Relaxed surfaces of VSbO5 (P21)

Miller indices refer to the conventional cell with roughly a = 13.4 Å, b = 5.3 Å, c = 13.4 Å, beta = 119.7°. A slab's termination, or an adsorbate's site, needn't be the most stable one. Unless it was free, the lattice is the bulk crystal's, which may come from another functional.

A (10-1) slab (40 O, 8 Sb and 8 V atoms), relaxed in r2SCAN+rVV10+U with the first 32 atoms held:
56
Lattice="5.2551 0 0 0 13.4853 0 0 0 27.3051" pbc="T T F"
O 1.799 13.343 9.045
O 1.61 6.312 9.407
O 4.238 7.174 9.556
O 4.426 0.143 9.918
Sb 2.532 7.816 10.122
Sb 2.758 1.052 10.181
O 0.41 11.212 10.325
O 4.93 4.604 10.498
O 1.173 2.227 10.566
O 3.518 9.394 10.848
O 0.933 8.616 10.978
V 5.106 9.891 11.248
O 3.775 2.294 11.379
V 0 3.154 11.353
O 2.401 0.021 11.81
O 2.654 6.83 11.846
O 0.562 3.473 12.939
O 5.048 10.274 12.898
O 4.479 5.781 13.538
V 2.953 6.554 13.486
V 2.717 13.243 13.474
O 4.325 12.746 13.811
O 1.667 11.992 13.883
O 1.783 5.592 14.247
O 3.055 8.052 14.3
O 2.375 1.157 14.381
Sb 0.191 4.446 14.63
Sb 0.027 11.177 14.633
O 3.794 3.473 14.792
O 0.975 9.623 15.228
O 3.603 10.627 15.351
O 1.167 3.292 15.787
O 2.646 3.136 6.201
O 2.953 9.994 6.157
O 1.029 11.399 7.445
V 2.534 10.415 7.608
V 2.6 3.669 7.675
O 3.693 5.088 7.798
O 0.935 4.245 7.956
O 3.756 11.464 8.329
O 2.229 8.948 8.556
O 3.093 2.354 8.749
Sb 0.13 12.372 8.839
Sb 5.166 5.606 8.895
Sb 2.787 2.254 15.886
Sb 2.682 9.023 15.898
O 5.034 5.666 16.12
O 0.413 12.274 16.205
O 4.419 1.388 16.402
O 1.71 7.727 16.94
O 4.204 8.438 16.907
V 0.326 0.288 17.138
O 1.89 1.181 17.214
V 0.06 7.068 17.154
O 5.209 6.6 18.648
O 5.18 13.426 18.613

A (10-1) slab (40 O, 8 Sb and 8 V atoms), relaxed in r2SCAN+rVV10+U with the first 15 atoms held:
56
Lattice="5.2551 0 0 0 13.4853 0 0 0 27.3051" pbc="T T F"
O 2.646 3.136 6.201
O 2.953 9.994 6.157
O 1.029 11.399 7.445
V 2.534 10.415 7.608
V 2.6 3.669 7.675
O 3.693 5.088 7.798
O 0.935 4.245 7.956
O 3.756 11.464 8.329
O 2.229 8.948 8.556
O 3.093 2.354 8.749
Sb 0.13 12.372 8.839
Sb 5.166 5.606 8.895
O 1.799 13.343 9.045
O 1.61 6.312 9.407
O 4.238 7.174 9.556
O 4.508 0.34 9.638
Sb 2.787 1.074 10.14
Sb 2.52 7.858 10.103
O 0.339 11.249 10.431
O 4.933 4.517 10.507
O 1.21 2.159 10.708
O 3.53 9.373 10.94
O 0.936 8.637 11.052
V 0.013 3.096 11.433
V 5.099 9.884 11.367
O 3.82 2.192 11.477
O 2.606 13.311 11.664
O 2.646 6.809 11.783
O 0.565 3.446 13.015
O 5.043 10.226 13.031
O 4.489 5.709 13.388
V 3.003 6.532 13.402
V 2.77 13.14 13.358
O 1.714 11.908 13.778
O 4.354 12.714 13.823
O 2.288 1.114 14.161
O 1.799 5.65 14.179
O 3.236 8.052 14.205
Sb 0.198 4.524 14.66
Sb 0.101 11.201 14.742
O 3.761 3.594 14.859
O 1.095 9.675 15.36
O 3.652 10.653 15.486
Sb 2.766 2.209 15.689
O 1.251 3.395 15.793
Sb 2.809 8.966 15.848
O 4.427 1.319 16.123
O 5.008 5.762 16.07
O 0.529 12.302 16.253
O 1.839 7.623 16.829
O 4.297 8.454 16.953
V 0.326 0.38 17.055
O 1.915 1.217 17.098
V 0.165 7.096 17.15
O 5.102 0.163 18.532
O 0.115 6.598 18.637

A (10-1) slab with H added as an adsorbate (1 H, 40 O, 8 Sb and 8 V atoms, net moment 1 μB), relaxed in r2SCAN+rVV10+U with the first 15 atoms held:
57
Lattice="5.2551 0 0 0 13.4853 0 0 0 27.3051" pbc="T T F"
O 5.209 6.6 6.157
O 5.18 13.426 6.192
O 1.89 1.181 7.591
V 0.326 0.288 7.667
V 0.06 7.068 7.651
O 1.71 7.727 7.865
O 4.204 8.438 7.898
O 4.419 1.388 8.403
O 0.413 12.274 8.601
O 5.034 5.666 8.685
Sb 2.787 2.254 8.919
Sb 2.682 9.023 8.907
O 1.167 3.292 9.019
O 3.603 10.627 9.454
O 0.975 9.623 9.578
O 3.738 3.576 9.885
Sb 0.038 11.203 10.148
Sb 0.184 4.49 10.155
O 2.352 1.091 10.444
O 3.107 8.011 10.51
O 1.773 5.584 10.675
O 1.664 11.934 11.032
O 4.31 12.709 11.089
O 4.464 5.728 11.356
V 2.97 6.539 11.395
V 2.703 13.198 11.408
O 0.473 3.451 11.837
O 4.982 10.174 11.811
O 2.735 6.866 13.03
O 2.378 0.014 13.066
O 3.723 2.302 13.393
V 5.183 3.194 13.442
V 5.088 9.829 13.46
O 0.915 8.571 13.755
O 3.518 9.41 13.948
O 1.123 2.293 14.223
O 0.461 11.231 14.278
O 4.849 4.618 14.357
Sb 2.69 1.132 14.651
Sb 2.51 7.854 14.761
O 4.377 0.257 14.992
O 1.629 6.282 15.404
O 4.219 7.274 15.434
O 1.635 0.015 15.804
Sb 0.089 12.338 15.806
Sb 5.145 5.659 16.016
O 3.118 2.351 16.119
O 2.103 8.994 16.275
O 3.693 11.432 16.284
O 0.906 3.951 16.805
O 3.5 4.873 17.073
V 2.482 10.485 17.14
V 2.488 3.535 17.205
O 0.958 11.432 17.263
O 2.946 10.151 18.605
O 2.477 2.918 18.859
H 3.303 2.824 19.348

A (10-1) slab with H added as an adsorbate (1 H, 40 O, 8 Sb and 8 V atoms, net moment 1 μB), relaxed in r2SCAN+rVV10+U with the first 15 atoms held:
57
Lattice="5.2551 0 0 0 13.4853 0 0 0 27.3051" pbc="T T F"
O 5.209 6.6 6.157
O 5.18 13.426 6.192
O 1.89 1.181 7.591
V 0.326 0.288 7.667
V 0.06 7.068 7.651
O 1.71 7.727 7.865
O 4.204 8.438 7.898
O 4.419 1.388 8.403
O 0.413 12.274 8.601
O 5.034 5.666 8.685
Sb 2.787 2.254 8.919
Sb 2.682 9.023 8.907
O 1.167 3.292 9.019
O 3.603 10.627 9.454
O 0.975 9.623 9.578
O 3.723 3.599 9.86
Sb 0.176 4.488 10.138
Sb 0.041 11.207 10.154
O 2.369 1.094 10.458
O 3.098 7.999 10.519
O 1.739 5.609 10.706
O 1.66 11.945 11.05
O 4.313 12.701 11.095
O 4.422 5.696 11.366
V 2.948 6.541 11.427
V 2.711 13.203 11.433
O 0.526 3.379 11.736
O 4.989 10.163 11.816
O 2.686 6.857 13.076
O 2.432 13.471 13.107
O 3.713 2.269 13.234
V 5.175 3.141 13.314
V 5.092 9.873 13.476
O 0.931 8.635 13.812
O 3.535 9.407 13.966
O 1.084 2.253 14.131
O 4.869 4.648 14.129
O 0.43 11.315 14.253
Sb 2.715 1.21 14.647
Sb 2.508 7.876 14.795
O 4.405 0.385 15.099
O 4.222 7.226 15.401
O 1.534 6.403 15.555
O 1.672 0.103 15.835
O 3.171 2.675 15.837
Sb 5.092 5.558 15.825
Sb 0.126 12.417 15.808
O 2.205 9.024 16.316
O 3.726 11.498 16.27
O 0.877 4.193 16.797
V 2.538 3.717 17.125
O 3.656 5.107 17.053
V 2.536 10.549 17.143
O 0.993 11.468 17.235
O 3.006 10.266 18.616
O 2.679 2.904 18.684
H 3.531 2.576 18.999

A (10-1) slab with H added as an adsorbate (1 H, 40 O, 8 Sb and 8 V atoms), relaxed in r2SCAN+rVV10+U with the first 15 atoms held:
57
Lattice="5.2551 0 0 0 13.4853 0 0 0 27.3051" pbc="T T F"
O 2.646 3.136 6.201
O 2.953 9.994 6.157
O 1.029 11.399 7.445
V 2.534 10.415 7.608
V 2.6 3.669 7.675
O 3.693 5.088 7.798
O 0.935 4.245 7.956
O 3.756 11.464 8.329
O 2.229 8.948 8.556
O 3.093 2.354 8.749
Sb 0.13 12.372 8.839
Sb 5.166 5.606 8.895
O 1.799 13.343 9.045
O 1.61 6.312 9.407
O 4.238 7.174 9.556
O 4.489 0.3 9.698
Sb 2.52 7.854 10.097
Sb 2.777 1.083 10.157
O 0.353 11.232 10.418
O 4.909 4.539 10.502
O 1.179 2.174 10.63
O 3.524 9.371 10.933
O 0.929 8.629 11.045
V 0.014 3.108 11.403
V 5.096 9.877 11.352
O 3.811 2.219 11.478
O 2.613 6.805 11.782
O 2.549 13.411 11.754
O 0.654 3.471 12.944
O 5.033 10.223 13.017
O 4.516 5.726 13.32
V 3.014 6.517 13.386
V 2.74 13.194 13.449
O 1.677 11.946 13.841
O 4.328 12.71 13.883
O 1.828 5.637 14.201
O 3.248 8.047 14.181
O 2.315 1.106 14.35
O 3.806 3.491 14.643
Sb 0.196 4.509 14.594
Sb 0.068 11.172 14.726
O 1.065 9.641 15.341
O 3.63 10.621 15.501
Sb 2.813 2.324 15.839
O 1.163 3.372 15.797
Sb 2.779 8.926 15.824
O 4.922 5.753 15.997
O 4.529 1.126 16.159
O 0.528 12.186 16.329
O 1.79 7.571 16.778
O 4.246 8.416 16.966
V 0.337 0.245 17.091
V 0.115 7.048 17.103
O 1.869 1.004 17.192
O 0.081 6.506 18.579
O 4.903 0.065 18.696
H 3.943 0.083 18.807

A (10-1) slab with H added as an adsorbate (1 H, 40 O, 8 Sb and 8 V atoms, net moment 1 μB), relaxed in r2SCAN+rVV10+U with the first 15 atoms held:
57
Lattice="5.2551 0 0 0 13.4853 0 0 0 27.3051" pbc="T T F"
O 2.646 3.136 6.201
O 2.953 9.994 6.157
O 1.029 11.399 7.445
V 2.534 10.415 7.608
V 2.6 3.669 7.675
O 3.693 5.088 7.798
O 0.935 4.245 7.956
O 3.756 11.464 8.329
O 2.229 8.948 8.556
O 3.093 2.354 8.749
Sb 0.13 12.372 8.839
Sb 5.166 5.606 8.895
O 1.799 13.343 9.045
O 1.61 6.312 9.407
O 4.238 7.174 9.556
O 4.504 0.332 9.65
Sb 2.786 1.077 10.144
Sb 2.519 7.856 10.102
O 0.341 11.244 10.43
O 4.925 4.524 10.505
O 1.202 2.162 10.684
O 3.529 9.37 10.937
O 0.937 8.635 11.058
V 0.015 3.1 11.423
V 5.097 9.882 11.366
O 3.817 2.202 11.479
O 2.598 13.337 11.685
O 2.638 6.802 11.785
O 0.598 3.454 12.99
O 5.022 10.226 13.03
O 4.496 5.706 13.377
V 3.008 6.525 13.4
V 2.763 13.143 13.379
O 1.718 11.887 13.763
O 4.353 12.723 13.846
O 2.253 1.08 14.226
O 1.812 5.645 14.196
O 3.249 8.051 14.195
Sb 0.203 4.509 14.643
Sb 0.103 11.197 14.735
O 3.784 3.536 14.795
O 1.092 9.658 15.345
O 3.666 10.65 15.53
Sb 2.778 2.21 15.728
O 1.229 3.369 15.792
Sb 2.808 8.954 15.836
O 4.38 1.161 16.117
O 4.989 5.74 16.062
O 0.622 12.272 16.262
O 1.83 7.606 16.81
O 4.288 8.429 16.955
V 0.332 0.324 17.069
V 0.16 7.073 17.135
O 1.859 1.209 17.166
O 0.118 6.575 18.626
O 4.938 0.04 18.679
H 4.006 13.299 18.804

A (10-1) slab with H added as an adsorbate (1 H, 40 O, 8 Sb and 8 V atoms), relaxed in r2SCAN+rVV10+U with the first 15 atoms held:
57
Lattice="5.2551 0 0 0 13.4853 0 0 0 27.3051" pbc="T T F"
O 5.209 6.6 6.157
O 5.18 13.426 6.192
O 1.89 1.181 7.591
V 0.326 0.288 7.667
V 0.06 7.068 7.651
O 1.71 7.727 7.865
O 4.204 8.438 7.898
O 4.419 1.388 8.403
O 0.413 12.274 8.601
O 5.034 5.666 8.685
Sb 2.787 2.254 8.919
Sb 2.682 9.023 8.907
O 1.167 3.292 9.019
O 3.603 10.627 9.454
O 0.975 9.623 9.578
O 3.731 3.584 9.88
Sb 0.178 4.492 10.146
Sb 0.041 11.204 10.15
O 2.368 1.087 10.449
O 3.108 8.006 10.514
O 1.744 5.611 10.689
O 1.659 11.937 11.046
O 4.314 12.691 11.102
O 4.426 5.688 11.388
V 2.949 6.543 11.42
V 2.709 13.196 11.422
O 0.552 3.396 11.763
O 5.008 10.144 11.813
O 2.416 0.002 13.083
O 2.637 6.901 13.054
O 3.791 2.26 13.307
V 0.001 3.127 13.354
V 5.028 9.919 13.482
O 0.707 8.53 13.975
O 3.445 9.528 13.976
O 1.195 2.277 14.179
O 4.947 4.609 14.224
O 0.498 11.27 14.294
Sb 2.78 1.15 14.659
Sb 2.446 7.933 14.797
O 4.465 0.261 14.95
H 4.954 7.655 14.862
O 4.269 7.149 15.387
O 1.61 6.397 15.634
O 1.726 0.059 15.837
Sb 0.175 12.388 15.842
O 3.255 2.45 16.006
Sb 0.005 5.394 15.972
O 3.781 11.479 16.318
O 2.256 9.013 16.398
O 0.986 3.979 16.856
O 3.733 5.044 17.081
V 2.684 3.591 17.213
V 2.583 10.553 17.217
O 1.038 11.466 17.286
O 2.763 2.969 18.653
O 3.053 10.272 18.687

A (10-1) slab with H added as an adsorbate (1 H, 40 O, 8 Sb and 8 V atoms, net moment 1 μB), relaxed in r2SCAN+rVV10+U with the first 15 atoms held:
57
Lattice="5.2551 0 0 0 13.4853 0 0 0 27.3051" pbc="T T F"
O 5.209 6.6 6.157
O 5.18 13.426 6.192
O 1.89 1.181 7.591
V 0.326 0.288 7.667
V 0.06 7.068 7.651
O 1.71 7.727 7.865
O 4.204 8.438 7.898
O 4.419 1.388 8.403
O 0.413 12.274 8.601
O 5.034 5.666 8.685
Sb 2.787 2.254 8.919
Sb 2.682 9.023 8.907
O 1.167 3.292 9.019
O 3.603 10.627 9.454
O 0.975 9.623 9.578
O 3.721 3.6 9.863
Sb 0.169 4.495 10.143
Sb 0.045 11.2 10.154
O 2.391 1.103 10.483
O 3.105 7.978 10.496
O 1.718 5.616 10.713
O 1.64 11.968 11.095
O 4.308 12.689 11.088
O 4.393 5.679 11.402
V 2.928 6.551 11.437
V 2.726 13.208 11.46
O 0.529 3.385 11.743
O 4.976 10.071 11.745
O 2.589 6.958 13.052
O 2.573 13.451 13.158
O 3.766 2.286 13.317
V 5.243 3.124 13.338
V 5.006 10.083 13.442
O 3.374 9.524 13.939
O 1.145 2.176 14.076
O 5.002 4.609 14.22
O 0.728 8.661 14.175
O 0.373 11.54 14.198
H 0.029 8.034 14.634
Sb 2.775 1.197 14.709
Sb 2.544 7.984 14.798
O 4.459 0.515 15.331
O 4.316 7.212 15.25
O 1.622 6.456 15.556
O 1.738 0.11 15.894
O 3.037 2.713 15.886
Sb 5.209 5.584 15.868
Sb 0.172 12.458 15.869
O 3.777 11.515 16.284
O 2.427 8.95 16.47
O 0.912 4.293 16.927
O 3.723 5.239 17.013
V 2.619 3.833 17.152
V 2.628 10.555 17.2
O 1.043 11.405 17.212
O 2.736 3.161 18.565
O 3.095 10.373 18.686

A (10-1) slab with H added as an adsorbate (1 H, 40 O, 8 Sb and 8 V atoms, net moment 1 μB), relaxed in r2SCAN+rVV10+U with the first 15 atoms held:
57
Lattice="5.2551 0 0 0 13.4853 0 0 0 27.3051" pbc="T T F"
O 2.646 3.136 6.201
O 2.953 9.994 6.157
O 1.029 11.399 7.445
V 2.534 10.415 7.608
V 2.6 3.669 7.675
O 3.693 5.088 7.798
O 0.935 4.245 7.956
O 3.756 11.464 8.329
O 2.229 8.948 8.556
O 3.093 2.354 8.749
Sb 0.13 12.372 8.839
Sb 5.166 5.606 8.895
O 1.799 13.343 9.045
O 1.61 6.312 9.407
O 4.238 7.174 9.556
O 4.501 0.326 9.663
Sb 2.781 1.078 10.136
Sb 2.522 7.856 10.114
O 0.362 11.254 10.427
O 4.896 4.512 10.493
O 1.198 2.167 10.683
O 3.518 9.413 10.89
O 0.912 8.624 11.024
V 5.091 9.882 11.332
V 5.254 3.096 11.413
O 3.81 2.176 11.488
O 2.544 13.305 11.65
O 2.689 6.917 11.856
O 0.581 3.495 12.965
O 5.019 10.198 13.002
V 2.741 13.092 13.326
O 4.476 5.786 13.529
V 2.983 6.611 13.501
O 1.737 11.801 13.742
O 4.36 12.739 13.742
O 2.243 1.03 14.164
O 1.779 5.664 14.213
O 3.157 8.068 14.396
O 3.787 3.493 14.742
Sb 0.205 4.488 14.655
Sb 0.066 11.227 14.667
O 1.038 9.613 15.349
O 3.688 10.634 15.48
Sb 2.797 2.156 15.652
O 1.278 3.316 15.727
H 0.355 9.088 15.908
O 4.453 1.262 16.093
Sb 2.908 8.943 16.154
O 0.599 12.284 16.18
O 5.03 5.479 16.252
O 4.687 8.306 16.763
O 2.002 7.305 16.892
V 0.372 0.34 17.02
O 1.951 1.186 17.087
V 0.343 6.825 17.24
O 5.147 0.082 18.491
O 0.142 6.492 18.764

A (10-1) slab with H added as an adsorbate (1 H, 40 O, 8 Sb and 8 V atoms, net moment 1 μB), relaxed in r2SCAN+rVV10+U with the first 15 atoms held:
57
Lattice="5.2551 0 0 0 13.4853 0 0 0 27.3051" pbc="T T F"
O 5.209 6.6 6.157
O 5.18 13.426 6.192
O 1.89 1.181 7.591
V 0.326 0.288 7.667
V 0.06 7.068 7.651
O 1.71 7.727 7.865
O 4.204 8.438 7.898
O 4.419 1.388 8.403
O 0.413 12.274 8.601
O 5.034 5.666 8.685
Sb 2.787 2.254 8.919
Sb 2.682 9.023 8.907
O 1.167 3.292 9.019
O 3.603 10.627 9.454
O 0.975 9.623 9.578
O 3.729 3.59 9.874
Sb 0.181 4.483 10.134
Sb 0.038 11.21 10.167
O 2.338 1.1 10.427
O 3.116 7.998 10.515
O 1.756 5.602 10.689
O 1.698 11.928 10.978
O 4.322 12.734 11.086
O 4.444 5.694 11.36
V 2.966 6.533 11.407
V 2.701 13.206 11.385
O 0.549 3.378 11.743
O 5.048 10.271 11.909
O 2.275 0.035 13.01
O 2.715 6.837 13.059
O 3.713 2.279 13.224
V 5.193 3.114 13.311
V 5.146 9.909 13.57
O 0.984 8.64 13.833
O 3.577 9.391 14.021
O 4.858 4.625 14.116
O 1.095 2.257 14.174
O 0.424 11.236 14.513
Sb 2.726 1.136 14.586
O 4.375 0.15 14.697
Sb 2.564 7.845 14.765
O 4.273 7.191 15.411
O 1.595 6.36 15.509
O 1.765 0.014 15.813
Sb 5.16 5.526 15.79
O 3.2 2.451 15.931
Sb 0.075 12.532 15.982
O 2.2 8.888 16.376
O 3.625 11.26 16.36
O 0.936 4.139 16.678
O 3.74 5.043 16.991
V 2.608 3.669 17.06
V 2.501 10.384 17.197
O 1.017 11.232 17.303
O 2.605 3.082 18.52
O 3.113 10.08 18.816
H 4.048 10.21 19.017

A (10-1) slab with H added as an adsorbate (1 H, 40 O, 8 Sb and 8 V atoms, net moment 1 μB), relaxed in r2SCAN+rVV10+U with the first 15 atoms held:
57
Lattice="5.2551 0 0 0 13.4853 0 0 0 27.3051" pbc="T T F"
O 2.646 3.136 6.201
O 2.953 9.994 6.157
O 1.029 11.399 7.445
V 2.534 10.415 7.608
V 2.6 3.669 7.675
O 3.693 5.088 7.798
O 0.935 4.245 7.956
O 3.756 11.464 8.329
O 2.229 8.948 8.556
O 3.093 2.354 8.749
Sb 0.13 12.372 8.839
Sb 5.166 5.606 8.895
O 1.799 13.343 9.045
O 1.61 6.312 9.407
O 4.238 7.174 9.556
O 4.512 0.347 9.629
Sb 2.79 1.068 10.132
Sb 2.518 7.861 10.112
O 0.36 11.266 10.431
O 4.918 4.512 10.499
O 1.204 2.154 10.687
O 3.516 9.415 10.876
O 0.913 8.629 11.025
V 5.085 9.888 11.328
V 0.01 3.088 11.41
O 3.816 2.188 11.476
O 2.611 13.3 11.648
O 2.686 6.938 11.871
O 0.598 3.456 12.977
O 4.982 10.209 12.987
V 2.775 13.083 13.335
O 4.462 5.733 13.472
V 2.99 6.602 13.503
O 1.732 11.825 13.718
O 4.367 12.701 13.792
O 2.253 1.039 14.16
O 1.764 5.67 14.209
O 3.223 8.024 14.438
Sb 0.206 4.479 14.624
Sb 0.108 11.152 14.698
O 3.784 3.508 14.786
O 1.025 9.559 15.258
O 3.686 10.673 15.504
Sb 2.777 2.152 15.649
O 1.278 3.367 15.762
O 4.434 1.263 16.117
Sb 2.744 9.055 16.053
O 4.949 5.58 16.166
O 0.624 12.278 16.187
O 1.744 7.321 16.792
V 0.359 0.323 17.017
O 4.382 8.174 17.04
O 1.92 1.21 17.095
V 0.181 6.873 17.205
O 5.144 0.062 18.495
O 0.129 6.335 18.886
H 0.891 5.888 19.273

A (10-1) slab (40 O, 8 Sb and 8 V atoms), relaxed in r2SCAN+rVV10+U with the first 15 atoms held:
56
Lattice="5.2551 0 0 0 13.4853 0 0 0 27.3051" pbc="T T F"
O 5.209 6.6 6.157
O 5.18 13.426 6.192
O 1.89 1.181 7.591
V 0.326 0.288 7.667
V 0.06 7.068 7.651
O 1.71 7.727 7.865
O 4.204 8.438 7.898
O 4.419 1.388 8.403
O 0.413 12.274 8.601
O 5.034 5.666 8.685
Sb 2.787 2.254 8.919
Sb 2.682 9.023 8.907
O 1.167 3.292 9.019
O 3.603 10.627 9.454
O 0.975 9.623 9.578
O 3.722 3.602 9.855
Sb 0.176 4.487 10.14
Sb 0.041 11.207 10.153
O 2.368 1.1 10.458
O 3.096 7.994 10.515
O 1.741 5.595 10.718
O 1.661 11.946 11.044
O 4.312 12.706 11.091
O 4.429 5.697 11.365
V 2.952 6.538 11.426
V 2.71 13.205 11.428
O 0.494 3.374 11.749
O 4.99 10.171 11.815
O 2.713 6.859 13.074
O 2.424 13.484 13.094
O 3.708 2.281 13.308
V 5.177 3.14 13.34
V 5.103 9.867 13.472
O 0.944 8.627 13.788
O 3.543 9.408 13.962
O 1.093 2.253 14.142
O 4.866 4.639 14.164
O 0.431 11.295 14.269
Sb 2.703 1.172 14.671
Sb 2.523 7.885 14.789
O 4.401 0.347 15.064
O 4.246 7.244 15.401
O 1.553 6.401 15.515
O 1.659 0.048 15.819
Sb 5.112 5.586 15.834
Sb 0.102 12.391 15.827
O 3.061 2.535 15.98
O 2.19 9.014 16.309
O 3.7 11.483 16.27
O 0.85 4.224 16.782
O 3.657 5.131 16.998
V 2.533 3.758 17.129
V 2.515 10.534 17.155
O 0.966 11.444 17.253
O 2.565 3.181 18.588
O 2.992 10.236 18.618
